Relaxed structures: F-43m AlP(110) on R-3c AlF3(10-14)

3 cells of AlP(110) on 2 of AlF3(10-14), with [1-1-2] along [20-2-1]; the film is strained by +3.5% and +1.3% in the plane and −1.2% along its normal. The learned potential PET-MAD placed the film on the substrate, for up to three pairs of terminations. DFT then relaxed up to 6 Å on each side of the interface, with the rest of the substrate held and the rest of the film rigid, and the same atoms of each slab alone.

The strained slab of F-43m AlP(110) alone (30 Al and 30 P atoms), relaxed in r2SCAN+rVV10:
60
Lattice="0 6.9255 0 -9.5902 0 0 0 0 30.72" pbc="T T F"
P -7.329 1.651 6.641
P -0.934 3.959 6.641
P -4.132 6.268 6.642
Al -5.095 1.387 7.227
Al -8.291 3.695 7.226
Al -1.898 6.003 7.228
Al -8.06 0.563 8.612
Al -1.666 2.871 8.612
Al -4.863 5.18 8.612
P -0.863 0.591 8.684
P -4.059 2.9 8.684
P -7.256 5.209 8.683
P -7.265 1.723 10.578
Al -4.864 1.705 10.61
Al -8.06 4.014 10.609
P -0.871 4.03 10.578
P -4.068 6.339 10.578
Al -1.666 6.322 10.61
Al -8.055 0.563 12.496
P -0.86 0.588 12.496
P -4.056 2.896 12.496
Al -1.662 2.871 12.496
P -7.253 5.205 12.496
Al -4.858 5.18 12.496
P -7.253 1.742 14.406
Al -4.858 1.717 14.406
Al -8.055 4.025 14.406
P -0.86 4.051 14.406
Al -1.662 6.334 14.406
P -4.056 6.359 14.406
Al -8.055 0.563 16.315
P -0.86 0.588 16.315
P -4.056 2.896 16.315
Al -1.662 2.871 16.315
P -7.253 5.205 16.315
Al -4.858 5.18 16.315
P -7.253 1.742 18.224
Al -4.858 1.717 18.224
Al -8.055 4.025 18.224
P -0.86 4.051 18.224
Al -1.662 6.334 18.224
P -4.056 6.359 18.224
Al -8.062 0.551 20.112
P -0.875 0.567 20.142
P -4.072 2.876 20.142
Al -1.669 2.86 20.112
P -7.269 5.184 20.142
Al -4.866 5.168 20.112
P -7.258 1.744 22.038
P -0.864 4.053 22.038
P -4.061 6.361 22.038
Al -4.864 1.717 22.109
Al -8.061 4.026 22.109
Al -1.667 6.334 22.109
Al -8.291 0.231 23.496
Al -1.898 2.539 23.496
Al -5.094 4.848 23.496
P -0.934 0.494 24.079
P -4.131 2.802 24.079
P -7.327 5.111 24.079

The interface (62 Al, 96 F and 30 P atoms), relaxed in r2SCAN+rVV10:
188
Lattice="0 6.9255 0 -9.5902 0 0 0 0 51.84" pbc="T T F"
F -7.52 1.108 6.506
F -2.725 1.108 6.506
F -6.388 4.782 6.742
F -1.593 4.782 6.742
Al -7.21 1 8.116
Al -2.415 1 8.116
F -6.756 2.754 8.236
F -1.961 2.754 8.236
Al -7.179 4.502 8.173
Al -2.384 4.502 8.173
F -7.77 6.205 8.257
F -2.975 6.205 8.257
F -5.715 0.606 9.011
F -0.92 0.606 9.011
F -8.71 4.073 9.01
F -3.915 4.073 9.01
F -8.21 1.327 9.563
F -3.415 1.327 9.563
F -6.23 4.785 9.642
F -1.435 4.785 9.642
Al -4.813 0.862 10.576
Al -0.018 0.862 10.576
F -5.307 2.594 10.594
F -0.512 2.594 10.594
Al -9.578 4.321 10.586
Al -4.783 4.321 10.586
F -9.1 6.06 10.608
F -4.305 6.06 10.608
F -6.276 0.455 11.543
F -1.481 0.455 11.543
F -8.109 3.909 11.545
F -3.314 3.909 11.545
F -8.633 1.135 12.073
F -3.838 1.135 12.073
F -5.738 4.587 12.099
F -0.943 4.587 12.099
Al -7.193 0.713 13.079
Al -2.398 0.713 13.079
F -6.708 2.445 13.079
F -1.913 2.445 13.079
Al -7.193 4.176 13.079
Al -2.398 4.176 13.079
F -7.677 5.907 13.079
F -2.882 5.907 13.079
F -5.752 0.306 14.074
F -0.957 0.306 14.074
F -8.634 3.769 14.074
F -3.839 3.769 14.074
F -8.149 0.977 14.578
F -3.354 0.977 14.578
F -6.236 4.44 14.578
F -1.441 4.44 14.578
Al -4.795 0.571 15.574
Al 0 0.571 15.574
F -5.28 2.302 15.574
F -0.484 2.302 15.574
Al -4.795 4.033 15.574
Al 0 4.033 15.574
F -9.106 5.765 15.574
F -4.311 5.765 15.574
F -6.236 0.164 16.569
F -1.441 0.164 16.569
F -8.149 3.627 16.569
F -3.354 3.627 16.569
F -8.634 0.835 17.073
F -3.839 0.835 17.073
F -5.752 4.298 17.073
F -0.957 4.298 17.073
Al -7.193 0.428 18.068
Al -2.398 0.428 18.068
F -6.708 2.159 18.068
F -1.913 2.159 18.068
Al -7.193 3.891 18.068
Al -2.398 3.891 18.068
F -7.677 5.622 18.068
F -2.882 5.622 18.068
F -5.752 0.021 19.063
F -0.957 0.021 19.063
F -8.634 3.484 19.063
F -3.839 3.484 19.063
F -8.149 0.692 19.567
F -3.354 0.692 19.567
F -6.236 4.155 19.567
F -1.441 4.155 19.567
Al -4.795 0.285 20.562
Al 0 0.285 20.562
F -5.28 2.017 20.562
F -0.484 2.017 20.562
Al -4.795 3.748 20.562
Al 0 3.748 20.562
F -9.106 5.479 20.562
F -4.311 5.479 20.562
F -8.136 3.363 21.537
F -6.231 6.785 21.535
F -1.453 6.802 21.549
F -3.356 3.323 21.561
F -8.617 0.536 22.063
F -3.857 0.556 22.077
F -5.746 4.013 22.094
F -0.961 4.004 22.071
Al -2.416 0.127 23.04
Al -7.127 0.151 23.039
F -6.684 1.887 22.989
F -1.918 1.86 23.046
F -2.908 5.318 23.02
Al -7.223 3.606 23.071
Al -2.403 3.593 23.068
F -7.64 5.359 23.111
F -8.75 3.305 23.96
F -0.957 6.647 24.018
F -3.821 3.103 24.079
F -5.713 6.653 24.057
F -8.062 0.56 24.52
F -3.281 0.281 24.595
F -1.51 3.961 24.606
F -6.317 3.697 24.655
Al -9.512 0.182 25.371
F -0.759 1.751 25.415
F -9.087 5.37 25.449
F -5.122 1.574 25.529
F -4.426 5.023 25.455
Al -4.828 3.294 25.557
Al -0.034 3.606 25.574
Al -4.707 6.766 25.61
F -8.301 2.689 26.241
F -6.212 6.389 26.576
F -3.543 3.257 26.798
F -9.081 0.432 27.031
P -3.495 6.56 27.864
P -0.523 4.018 27.953
Al -8.763 1.991 28.073
P -6.42 2.171 28.13
Al -2.835 4.261 28.185
Al -5.808 6.848 28.321
Al -2.679 0.822 29.823
Al -9.176 5.388 29.794
P -0.283 0.764 29.869
P -6.769 5.429 29.926
P -3.526 3.071 30.055
Al -5.884 3.185 30.087
Al -9.146 1.94 31.816
P -0.301 4.252 31.792
Al -5.94 6.603 31.843
P -3.518 6.572 31.773
P -6.756 1.945 31.892
Al -2.679 4.297 31.873
Al -2.727 0.81 33.74
P -0.333 0.785 33.74
Al -5.924 3.119 33.74
P -3.529 3.094 33.74
Al -9.121 5.427 33.74
P -6.726 5.402 33.74
P -6.726 1.939 35.649
Al -9.121 1.964 35.649
P -0.333 4.248 35.649
Al -2.727 4.273 35.649
Al -5.924 6.582 35.649
P -3.529 6.556 35.649
Al -2.727 0.81 37.558
P -0.333 0.785 37.558
Al -5.924 3.119 37.558
P -3.529 3.094 37.558
Al -9.121 5.427 37.558
P -6.726 5.402 37.558
P -6.726 1.939 39.467
Al -9.121 1.964 39.467
P -0.333 4.248 39.467
Al -2.727 4.273 39.467
Al -5.924 6.582 39.467
P -3.529 6.556 39.467
Al -2.72 0.821 41.356
P -0.317 0.806 41.386
Al -5.917 3.13 41.356
P -3.514 3.114 41.386
Al -9.114 5.438 41.356
P -6.71 5.423 41.386
P -6.721 1.937 43.282
P -0.328 4.246 43.282
P -3.525 6.554 43.282
Al -9.115 1.964 43.353
Al -2.722 4.272 43.353
Al -5.919 6.581 43.353
Al -2.491 1.142 44.739
Al -5.688 3.451 44.739
Al -8.885 5.759 44.739
P -0.258 0.879 45.323
P -3.455 3.188 45.323
P -6.652 5.496 45.323
